Relaxed crystal structures

CuCr2O7 (C2/c), relaxed in PBE:
{"group": "C2/c", "cell": {"a": 8.744, "b": 5.413, "c": 14.081, "beta": 97.36}, "sites": [["Cu", "4c", 0.25, 0.25, 0], ["Cr", "8f", 0.95, 0.2159, 0.1266], ["O", "8f", 0.9036, 0.9456, 0.0783], ["O", "8f", 0.0965, 0.3397, 0.0805], ["O", "8f", 0.8071, 0.4016, 0.108], ["O", "4e", 0, 0.1726, 0.25]]}

Li3CuO2(O2) (Cmcm), relaxed in PBE:
{"group": "Cmcm", "cell": {"a": 2.809, "b": 6.038, "c": 17.583}, "sites": [["Cu", "4a", 0, 0, 0], ["O", "8f", 0, 0.5327, 0.0707], ["Li", "8f", 0, 0.2417, 0.1287], ["O", "8f", 0, 0.8139, 0.208], ["Li", "4c", 0, 0.5085, 0.25]]}

Li2CuO2(O2) (P2/m), relaxed in PBE:
{"group": "P2/m", "cell": {"a": 6.096, "b": 5.473, "c": 8.197, "beta": 95.98}, "sites": [["Li", "2m", 0.2343, 0, 0.7088], ["Li", "2n", 0.2273, 0.5, 0.7174], ["Li", "4o", 0.2699, 0.2495, 0.2901], ["Cu", "1d", 0.5, 0, 0], ["Cu", "1e", 0.5, 0.5, 0], ["Cu", "2i", 0, 0.248, 0], ["O", "2m", 0.0466, 0, 0.1586], ["O", "2m", 0.4904, 0, 0.4188], ["O", "2n", 0.0485, 0.5, 0.1543], ["O", "2n", 0.4869, 0.5, 0.4207], ["O", "4o", 0.1086, 0.2943, 0.5125], ["O", "4o", 0.4464, 0.2504, 0.8491]]}

Cu2Cr2B2O11 (C2/m), relaxed in PBE:
{"group": "C2/m", "cell": {"a": 11.366, "b": 7.21, "c": 7.885, "beta": 127.27}, "sites": [["Cu", "4e", 0.25, 0.25, 0], ["Cr", "4i", 0.2565, 0, 0.3533], ["B", "4i", 0.0333, 0, 0.6963], ["O", "2c", 0, 0, 0.5], ["O", "4i", 0.0762, 0, 0.2771], ["O", "4i", 0.1783, 0, 0.8835], ["O", "4i", 0.3779, 0, 0.6045], ["O", "8j", 0.2217, 0.3111, 0.7445]]}

CuCrVO7 (Cc), relaxed in PBE:
{"group": "Cc", "cell": {"a": 8.368, "b": 5.444, "c": 14.121, "beta": 94.4}, "sites": [["Cu", "4a", 0.25, 0.2692, 0], ["Cr", "4a", 0.9488, 0.1988, 0.1323], ["V", "4a", 0.059, 0.8204, 0.8763], ["O", "4a", 0.9057, 0.9327, 0.0782], ["O", "4a", 0.0987, 0.1057, 0.9252], ["O", "4a", 0.0941, 0.3525, 0.0817], ["O", "4a", 0.9061, 0.6618, 0.9274], ["O", "4a", 0.796, 0.3719, 0.1272], ["O", "4a", 0.2137, 0.6422, 0.8915], ["O", "4a", 0.0086, 0.1386, 0.2481]]}
